Relaxed structures: P2/c ScTaO4(110) on Fm-3m LiCl(100)

2 cells of ScTaO4(110) on 6 of LiCl(100), with [001] along [001]; the film is strained by +2.8% and −0.7% in the plane and −0.8% along its normal. The learned potential PET-MAD placed the film on the substrate, for up to three pairs of terminations. DFT then relaxed up to 6 Å on each side of the interface, with the rest of the substrate held and the rest of the film rigid, and the same atoms of each slab alone.

The interface (48 Cl, 48 Li, 80 O, 20 Sc and 20 Ta atoms), relaxed in r2SCAN+rVV10:
216
Lattice="3.5939 3.5939 0 -10.7818 10.7818 0 0 0 51.2" pbc="T T F"
Cl -3.591 3.591 6.574
Cl 0.003 3.591 6.574
Cl -7.185 7.185 6.574
Cl -3.591 7.185 6.574
Cl -10.779 10.779 6.574
Cl -7.185 10.779 6.574
Li -1.794 1.8 6.75
Li 1.8 1.8 6.75
Li -5.388 5.394 6.75
Li -1.794 5.394 6.75
Li -8.982 8.988 6.75
Li -5.388 8.988 6.75
Li -3.585 3.6 9.115
Li 0.009 3.6 9.115
Li -7.179 7.194 9.115
Li -3.585 7.194 9.115
Li -10.773 10.788 9.115
Li -7.179 10.788 9.115
Cl -1.797 5.388 9.181
Cl 1.797 5.388 9.181
Cl -5.391 8.982 9.181
Cl -1.797 8.982 9.181
Cl -8.985 12.576 9.181
Cl -5.391 12.576 9.181
Cl 0 0 11.7
Li -1.797 1.797 11.7
Li 1.797 1.797 11.7
Cl -3.594 3.594 11.7
Cl 0 3.594 11.7
Li -5.391 5.391 11.7
Li -1.797 5.391 11.7
Cl -7.188 7.188 11.7
Cl -3.594 7.188 11.7
Li -8.985 8.985 11.7
Li -5.391 8.985 11.7
Cl -7.188 10.782 11.7
Li 0 0 14.241
Cl -1.797 1.797 14.241
Cl 1.797 1.797 14.241
Li -3.594 3.594 14.241
Li 0 3.594 14.241
Cl -5.391 5.391 14.241
Cl -1.797 5.391 14.241
Li -7.188 7.188 14.241
Li -3.594 7.188 14.241
Cl -8.985 8.985 14.241
Cl -5.391 8.985 14.241
Li -7.188 10.782 14.241
Cl 0 0 16.782
Li -1.797 1.797 16.782
Li 1.797 1.797 16.782
Cl -3.594 3.594 16.782
Cl 0 3.594 16.782
Li -5.391 5.391 16.782
Li -1.797 5.391 16.782
Cl -7.188 7.188 16.782
Cl -3.594 7.188 16.782
Li -8.985 8.985 16.782
Li -5.391 8.985 16.782
Cl -7.188 10.782 16.782
Li 0 0 19.323
Cl -1.797 1.797 19.323
Cl 1.797 1.797 19.323
Li -3.594 3.594 19.323
Li 0 3.594 19.323
Cl -5.391 5.391 19.323
Cl -1.797 5.391 19.323
Li -7.188 7.188 19.323
Li -3.594 7.188 19.323
Cl -8.985 8.985 19.323
Cl -5.391 8.985 19.323
Li -7.188 10.782 19.323
Li -5.378 8.991 21.637
Li 1.76 1.832 21.825
Li -1.706 5.362 21.791
Li -5.389 5.474 21.846
Cl -3.573 7.244 21.826
Cl -3.603 10.784 21.771
Cl -3.572 3.647 21.922
Cl -7.289 10.644 21.901
Li -5.523 12.467 21.927
Cl -7.187 14.365 21.926
Cl 0.048 3.64 22.043
Li -1.724 1.841 22.217
Li -3.352 7.238 24.147
Cl -5.401 5.61 24.276
Li -7.217 10.123 24.263
Cl -5.501 11.838 24.408
Cl -1.88 2.179 24.736
Li -3.75 3.928 24.75
Li 0.176 3.919 24.725
Cl -1.703 5.599 24.685
Cl 1.94 2.195 24.969
Li -6.885 7.387 25.848
Cl -4.332 8.178 26
O -6.982 9.346 25.997
Li -6.715 12.991 26.038
O -0.228 3.698 26.724
O -3.654 4.617 26.701
O -9.357 10.774 26.931
Sc 0.565 1.885 27.095
Ta -1.856 4.474 27.257
Ta -7.654 10.233 27.398
Sc -4.402 6.32 27.545
O -6.678 11.795 27.667
O -1.115 1.123 27.827
O -6.405 6.547 27.774
O -1.695 6.182 27.876
O 1.478 2.3 28.914
O -2.295 3.638 28.895
O -7.755 9.11 28.924
O -3.797 7.694 28.984
Ta -3.42 9.575 29.443
Ta 1.969 4.151 29.488
O -4.792 5.29 29.509
Sc -0.645 6.805 29.511
O -5.192 10.172 29.645
Sc -6.088 12.255 29.567
O 0.179 4.802 29.692
O -10.373 10.581 29.771
O -7.689 11.325 30.53
O -0.709 1.93 30.593
O -2.24 5.946 30.62
O -6.066 7.309 30.558
Sc -1.343 3.882 30.8
Ta -3.975 6.644 30.778
Sc -6.741 9.269 30.78
Ta -9.452 12.014 30.75
O 1.762 3.068 31.336
O -3.528 8.482 31.304
O -3.311 3.437 31.433
O -8.671 8.791 31.44
O -4.513 6.031 32.492
O -9.904 11.422 32.492
O -0.624 4.574 32.6
O -6.015 9.965 32.6
Sc 2.535 3.74 33.136
Sc -2.856 9.131 33.136
Ta -0.213 6.455 33.174
Ta -5.604 11.846 33.174
O -1.974 7.106 33.342
O -7.365 12.497 33.342
O -1.732 2.11 33.361
O -7.123 7.5 33.361
O 0.955 2.841 34.208
O -2.88 4.244 34.193
O -4.436 8.232 34.208
O -8.271 9.634 34.193
Ta -0.807 3.491 34.381
Sc -3.552 6.208 34.418
Ta -6.198 8.882 34.381
Sc -8.943 11.598 34.418
O -0.398 5.373 34.953
O -5.789 10.764 34.953
O -0.099 0.318 35.061
O -5.489 5.709 35.061
O -1.321 2.939 36.128
O -6.712 8.33 36.128
O -2.823 6.873 36.236
O -8.214 12.264 36.236
Ta 2.979 3.363 36.81
Sc 0.336 6.039 36.772
Ta -2.412 8.754 36.81
Sc -5.055 11.43 36.772
O 1.218 4.014 36.977
O -3.931 4.409 36.997
O -4.173 9.405 36.977
O -9.322 9.8 36.997
O 0.312 1.152 37.829
O -1.244 5.14 37.844
O -5.079 6.543 37.829
O -6.635 10.531 37.844
Ta -3.006 5.79 38.017
Ta -8.396 11.181 38.017
Sc -0.36 3.116 38.054
Sc -5.751 8.507 38.054
O -2.597 7.672 38.589
O -7.988 13.063 38.589
O -2.298 2.618 38.697
O -7.688 8.008 38.697
O -3.547 5.229 39.743
O -8.938 10.62 39.743
O 0.376 3.806 39.872
O -5.015 9.197 39.872
Ta 0.802 5.668 40.447
Sc -1.885 8.343 40.4
Ta -4.589 11.059 40.447
Sc -7.276 13.734 40.4
O -0.718 1.32 40.644
O -0.967 6.28 40.622
O -6.109 6.711 40.644
O -6.357 11.671 40.622
O 1.932 2.055 41.447
O -1.869 3.483 41.43
O -3.459 7.446 41.447
O -7.26 8.874 41.43
Sc -2.595 5.413 41.645
Sc -7.986 10.804 41.645
Ta 0.184 2.739 41.661
Ta -5.207 8.13 41.661
O 0.717 4.593 42.279
O -4.461 4.762 42.292
O -4.674 9.984 42.279
O -9.852 10.153 42.292
O -0.337 2.32 43.398
O -5.728 7.711 43.398
O -2.243 6.06 43.509
O -7.634 11.451 43.509
Ta -1.276 7.537 43.936
Ta -6.666 12.928 43.936
Sc 1.636 5.062 44.033
Sc -3.755 10.453 44.033
O 2.873 3.401 44.637
O 0.291 6.636 44.562
O -2.518 8.792 44.637
O -5.1 12.027 44.562

The strained slab of P2/c ScTaO4(110) alone (80 O, 20 Sc and 20 Ta atoms), relaxed in r2SCAN+rVV10:
120
Lattice="3.5939 3.5939 0 -10.7818 10.7818 0 0 0 32" pbc="T T F"
O -0.735 3.458 6.951
O -3.54 5.611 7.033
O -6.126 8.849 6.951
O -8.931 11.002 7.033
Sc 0.514 1.798 7.556
Sc -4.877 7.189 7.556
Ta -1.973 4.709 7.658
Ta -7.364 10.1 7.658
O -1.013 6.188 8.099
O -6.404 11.579 8.099
O 2.494 4.541 8.199
O -2.897 9.932 8.199
O 1.418 2.272 9.317
O -2.377 3.902 9.303
O -3.973 7.663 9.317
O -7.768 9.293 9.303
Ta 1.969 4.122 9.94
Ta -3.422 9.513 9.94
Sc -0.648 6.839 9.957
Sc -6.039 12.23 9.957
O 0.221 4.807 10.152
O -4.973 5.175 10.173
O -5.17 10.198 10.152
O -10.364 10.566 10.173
O -0.729 1.95 10.956
O -2.28 5.978 10.979
O -6.12 7.341 10.956
O -7.671 11.369 10.979
Sc -1.356 3.913 11.198
Ta -4.049 6.589 11.152
Sc -6.747 9.304 11.198
Ta -9.44 11.98 11.152
O 1.773 3.057 11.726
O -3.618 8.448 11.726
O -3.287 3.427 11.853
O -8.678 8.818 11.853
O -4.534 6.036 12.9
O -9.925 11.427 12.9
O -0.645 4.58 13.008
O -6.036 9.97 13.008
Sc 2.513 3.745 13.544
Sc -2.877 9.136 13.544
Ta -0.235 6.46 13.582
Ta -5.625 11.851 13.582
O -1.995 7.111 13.749
O -7.386 12.502 13.749
O -1.753 2.115 13.769
O -7.144 7.506 13.769
O 0.933 2.846 14.616
O -2.901 4.249 14.601
O -4.457 8.237 14.616
O -8.292 9.64 14.601
Ta -0.828 3.496 14.788
Sc -3.574 6.213 14.826
Ta -6.219 8.887 14.788
Sc -8.965 11.604 14.826
O -0.42 5.378 15.361
O -5.81 10.769 15.361
O -0.12 0.324 15.469
O -5.511 5.715 15.469
O -1.342 2.945 16.536
O -6.733 8.335 16.536
O -2.844 6.879 16.643
O -8.235 12.27 16.643
Ta 2.957 3.369 17.217
Sc 0.314 6.044 17.18
Ta -2.434 8.759 17.217
Sc -5.077 11.435 17.18
O 1.197 4.019 17.385
O -3.952 4.414 17.405
O -4.194 9.41 17.385
O -9.343 9.805 17.405
O 0.29 1.157 18.236
O -5.101 6.548 18.236
O -1.266 5.145 18.252
O -6.657 10.536 18.252
Ta -3.027 5.795 18.424
Ta -8.418 11.186 18.424
Sc -0.382 3.121 18.462
Sc -5.773 8.512 18.462
O -2.618 7.677 18.997
O -8.009 13.068 18.997
O -2.319 2.623 19.105
O -7.71 8.014 19.105
O -3.569 5.234 20.151
O -8.96 10.625 20.151
O 0.355 3.811 20.28
O -5.036 9.202 20.28
Sc -1.907 8.348 20.808
Sc -7.297 13.739 20.808
Ta 0.78 5.673 20.855
Ta -4.611 11.064 20.855
O -0.988 6.285 21.029
O -6.379 11.676 21.029
O -0.739 1.325 21.052
O -6.13 6.716 21.052
O -1.89 3.488 21.838
O -7.281 8.879 21.838
O 1.91 2.06 21.854
O -3.48 7.451 21.854
Ta 0.163 2.744 22.069
Sc -2.616 5.418 22.053
Ta -5.228 8.135 22.069
Sc -8.007 10.809 22.053
O 0.696 4.599 22.687
O -4.482 4.767 22.7
O -4.695 9.99 22.687
O -9.873 10.158 22.7
O -0.358 2.326 23.805
O -5.749 7.716 23.805
O -2.264 6.065 23.916
O -7.655 11.456 23.916
Ta -1.297 7.542 24.344
Ta -6.688 12.933 24.344
Sc 1.615 5.067 24.441
Sc -3.776 10.458 24.441
O 2.851 3.406 25.045
O 0.269 6.641 24.97
O -2.539 8.797 25.045
O -5.122 12.032 24.97
